Relaxed crystal structures

CuAs2 (P21/c), relaxed in r2SCAN:
{"group": "P2_1/c", "cell": {"a": 6.072, "b": 5.153, "c": 8.026, "beta": 112.12}, "sites": [["Cu", "4e", 0.1481, 0.014, 0.4309], ["As", "4e", 0.2233, 0.7163, 0.6977], ["As", "4e", 0.4012, 0.1332, 0.0767]]}

AuP2 (P21/c), relaxed in r2SCAN:
{"group": "P2_1/c", "cell": {"a": 5.886, "b": 5.084, "c": 8.072, "beta": 107.93}, "sites": [["Au", "4e", 0.1172, 0.1319, 0.3923], ["P", "4e", 0.2718, 0.6877, 0.7329], ["P", "4e", 0.4131, 0.1056, 0.0874]]}
